Relaxed structures: Fm-3m BaS(100) on Imma Ca3GeO(100)

6 cells of BaS(100) on 2 of Ca3GeO(100), with [011] along [010]; the film is strained by +3.9% and −1.6% in the plane and −0.2% along its normal. The learned potential PET-MAD placed the film on the substrate, for up to three pairs of terminations. DFT then relaxed up to 6 Å on each side of the interface, with the rest of the substrate held and the rest of the film rigid, and the same atoms of each slab alone.

The interface (36 Ba, 84 Ca, 28 Ge, 28 O and 36 S atoms), relaxed in r2SCAN+rVV10:
212
Lattice="0 9.3867 0 -13.341 0 0 0 0 56" pbc="T T F"
Ca -8.845 0.031 7.56
Ca -2.175 0.031 7.56
Ca -8.846 4.67 7.559
Ca -2.176 4.67 7.559
Ca -13.088 2.347 8.668
Ca -6.417 2.347 8.668
O -6.867 0.026 8.761
O -0.196 0.026 8.761
O -6.867 4.665 8.761
O -0.197 4.665 8.761
Ca -6.691 7.04 8.796
Ca -0.02 7.04 8.796
Ge -9.867 7.04 8.936
Ge -3.196 7.04 8.936
Ge -9.925 2.347 8.978
Ge -3.254 2.347 8.978
Ca -11.532 4.797 10.246
Ca -4.861 4.797 10.246
Ca -11.531 9.283 10.245
Ca -4.86 9.283 10.245
Ca -8.172 0.16 10.639
Ca -1.502 0.16 10.639
Ca -8.172 4.531 10.639
Ca -1.502 4.531 10.639
O -9.996 0.004 12.129
O -3.325 0.004 12.129
Ca -10.275 2.346 12.133
Ca -3.605 2.346 12.133
O -9.996 4.689 12.129
O -3.325 4.689 12.129
Ge -13.289 7.043 12.096
Ca -9.794 7.04 12.094
Ge -6.619 7.043 12.096
Ca -3.124 7.04 12.094
Ge -13.305 2.346 12.158
Ge -6.635 2.346 12.158
Ca -8.338 0.205 13.763
Ca -1.668 0.205 13.763
Ca -8.338 4.488 13.763
Ca -1.668 4.488 13.763
Ca -11.673 4.899 13.763
Ca -5.003 4.899 13.763
Ca -11.673 9.181 13.763
Ca -5.003 9.181 13.763
O -6.67 0 15.422
O 0 0 15.422
Ca -13.055 2.347 15.422
Ge -9.997 2.347 15.422
Ca -6.384 2.347 15.422
Ge -3.326 2.347 15.422
O -6.67 4.693 15.422
O 0 4.693 15.422
Ge -10.015 7.04 15.422
Ca -6.957 7.04 15.422
Ge -3.344 7.04 15.422
Ca -0.286 7.04 15.422
Ca -8.338 0.205 17.082
Ca -1.668 0.205 17.082
Ca -8.338 4.488 17.082
Ca -1.668 4.488 17.082
Ca -11.673 4.899 17.082
Ca -5.003 4.899 17.082
Ca -11.673 9.181 17.082
Ca -5.003 9.181 17.082
O -10.006 0 18.742
O -3.335 0 18.742
Ca -10.292 2.347 18.742
Ge -6.679 2.347 18.742
Ca -3.621 2.347 18.742
Ge -0.009 2.347 18.742
O -10.006 4.693 18.742
O -3.335 4.693 18.742
Ge -13.332 7.04 18.742
Ca -9.72 7.04 18.742
Ge -6.662 7.04 18.742
Ca -3.049 7.04 18.742
Ca -8.338 0.205 20.402
Ca -1.668 0.205 20.402
Ca -8.338 4.488 20.402
Ca -1.668 4.488 20.402
Ca -11.673 4.899 20.402
Ca -5.003 4.899 20.402
Ca -11.673 9.181 20.402
Ca -5.003 9.181 20.402
O -6.67 0 22.062
O 0 0 22.062
Ca -13.055 2.347 22.062
Ge -9.997 2.347 22.062
Ca -6.384 2.347 22.062
Ge -3.326 2.347 22.062
O -6.67 4.693 22.062
O 0 4.693 22.062
Ge -10.015 7.04 22.062
Ca -6.957 7.04 22.062
Ge -3.344 7.04 22.062
Ca -0.286 7.04 22.062
Ca -8.338 0.205 23.721
Ca -1.668 0.205 23.721
Ca -8.338 4.488 23.721
Ca -1.668 4.488 23.721
Ca -11.673 4.899 23.721
Ca -5.003 4.899 23.721
Ca -11.673 9.181 23.721
Ca -5.003 9.181 23.721
Ge -13.277 2.347 25.309
Ca -10.233 2.347 25.345
Ge -6.63 2.347 25.34
Ge -13.295 7.041 25.347
O -9.978 0.002 25.358
O -3.329 0.006 25.369
Ca -3.607 2.347 25.387
O -9.978 4.692 25.358
O -3.329 4.689 25.369
Ca -9.78 7.041 25.388
Ge -6.609 7.041 25.415
Ca -3.176 7.041 25.414
Ca -1.499 0.129 26.81
Ca -1.499 4.567 26.81
Ca -8.144 0.151 26.869
Ca -8.144 4.544 26.869
Ca -11.49 4.783 27.231
Ca -11.491 9.3 27.231
Ca -4.825 4.782 27.342
Ca -4.825 9.301 27.341
Ca -13.126 2.348 28.546
Ca -0.003 7.042 28.474
O -0.084 0.016 28.557
Ge -9.957 2.349 28.56
Ge -3.18 2.349 28.599
O -0.084 4.681 28.557
Ge -9.91 7.042 28.612
Ge -3.141 7.042 28.636
O -6.838 0.025 28.689
O -6.838 4.672 28.689
Ca -6.701 7.042 28.656
Ca -6.424 2.348 28.804
Ca -1.901 0.029 29.917
Ca -1.901 4.67 29.917
Ca -8.903 0.034 29.97
Ca -8.903 4.665 29.97
Ba -11.932 7.046 32.401
S -0.937 0.013 32.531
Ba -11.937 2.353 32.463
S -0.937 4.692 32.531
Ba -3.313 7.045 32.532
Ba -3.304 2.352 32.576
S -9.724 0.009 32.68
S -5.444 0.016 32.713
S -9.724 4.695 32.68
S -5.444 4.689 32.713
Ba -7.54 7.045 32.816
Ba -7.548 2.352 32.856
Ba -0.908 0.001 35.718
S -12.022 2.353 35.686
Ba -0.908 4.705 35.718
S -12.023 7.047 35.672
Ba -9.837 0 35.817
Ba -5.326 0.002 35.837
S -3.126 2.353 35.765
Ba -9.837 4.706 35.817
Ba -5.326 4.704 35.837
S -7.59 7.046 35.847
S -3.127 7.046 35.752
S -7.591 2.353 35.863
S -9.803 0.006 38.973
S -5.356 0.006 38.973
S -0.909 0.006 38.973
Ba -12.027 2.353 38.973
Ba -7.58 2.353 38.973
Ba -3.133 2.353 38.973
S -9.803 4.7 38.973
S -5.356 4.7 38.973
S -0.909 4.7 38.973
Ba -12.027 7.046 38.973
Ba -7.58 7.046 38.973
Ba -3.133 7.046 38.973
Ba -9.803 0.006 42.16
Ba -5.356 0.006 42.16
Ba -0.909 0.006 42.16
S -12.027 2.353 42.16
S -7.58 2.353 42.16
S -3.133 2.353 42.16
Ba -9.803 4.7 42.16
Ba -5.356 4.7 42.16
Ba -0.909 4.7 42.16
S -12.027 7.046 42.16
S -7.58 7.046 42.16
S -3.133 7.046 42.16
S -9.803 0.011 45.363
S -5.356 0.011 45.363
S -0.909 0.011 45.363
Ba -12.022 2.357 45.356
Ba -7.575 2.357 45.356
Ba -3.128 2.357 45.356
S -9.803 4.705 45.363
S -5.356 4.705 45.363
S -0.909 4.705 45.363
Ba -12.022 7.051 45.356
Ba -7.575 7.051 45.356
Ba -3.128 7.051 45.356
Ba -9.799 0.006 48.47
Ba -5.352 0.006 48.47
Ba -0.905 0.006 48.47
S -12.024 2.355 48.473
S -7.577 2.355 48.473
S -3.131 2.355 48.473
Ba -9.799 4.7 48.47
Ba -5.352 4.7 48.47
Ba -0.905 4.7 48.47
S -12.024 7.048 48.473
S -7.577 7.048 48.473
S -3.131 7.048 48.473

The strained slab of Fm-3m BaS(100) alone (36 Ba and 36 S atoms), relaxed in r2SCAN+rVV10:
72
Lattice="0 9.3867 0 -13.341 0 0 0 0 30.24" pbc="T T F"
S -9.785 0.007 7.213
S -5.338 0.006 7.216
S -0.892 0.007 7.211
Ba -12.006 2.35 7.212
Ba -3.113 2.349 7.212
Ba -7.562 2.352 7.213
S -9.785 4.7 7.213
S -5.339 4.7 7.215
S -0.892 4.7 7.211
Ba -12.006 7.043 7.212
Ba -7.562 7.045 7.213
Ba -3.114 7.043 7.213
Ba -9.792 0.006 10.329
Ba -5.342 0.006 10.33
Ba -0.897 0.006 10.33
S -12.015 2.356 10.325
S -7.568 2.356 10.322
S -3.121 2.356 10.325
Ba -9.792 4.7 10.329
Ba -5.342 4.699 10.331
Ba -0.896 4.699 10.33
S -12.015 7.049 10.324
S -7.569 7.049 10.323
S -3.12 7.049 10.325
S -9.791 0.004 13.529
S -5.344 0.004 13.529
S -0.897 0.004 13.529
Ba -12.014 2.351 13.529
Ba -7.567 2.351 13.529
Ba -3.12 2.351 13.529
S -9.791 4.698 13.529
S -5.344 4.698 13.529
S -0.897 4.698 13.529
Ba -12.014 7.045 13.529
Ba -7.567 7.045 13.529
Ba -3.12 7.045 13.529
Ba -9.791 0.004 16.717
Ba -5.344 0.004 16.717
Ba -0.897 0.004 16.717
S -12.014 2.351 16.717
S -7.567 2.351 16.717
S -3.12 2.351 16.717
Ba -9.791 4.698 16.717
Ba -5.344 4.698 16.717
Ba -0.897 4.698 16.717
S -12.014 7.045 16.717
S -7.567 7.045 16.717
S -3.12 7.045 16.717
S -9.791 0.009 19.919
S -5.344 0.009 19.919
S -0.897 0.009 19.919
Ba -12.01 2.355 19.912
Ba -7.563 2.355 19.912
Ba -3.116 2.355 19.912
S -9.791 4.703 19.919
S -5.344 4.703 19.919
S -0.897 4.703 19.919
Ba -12.01 7.048 19.912
Ba -7.563 7.048 19.912
Ba -3.116 7.048 19.912
Ba -9.787 0.004 23.026
Ba -5.34 0.004 23.026
Ba -0.893 0.004 23.026
S -12.012 2.353 23.029
S -7.565 2.353 23.029
S -3.118 2.353 23.029
Ba -9.787 4.698 23.026
Ba -5.34 4.698 23.026
Ba -0.893 4.698 23.026
S -12.012 7.046 23.029
S -7.565 7.046 23.029
S -3.118 7.046 23.029
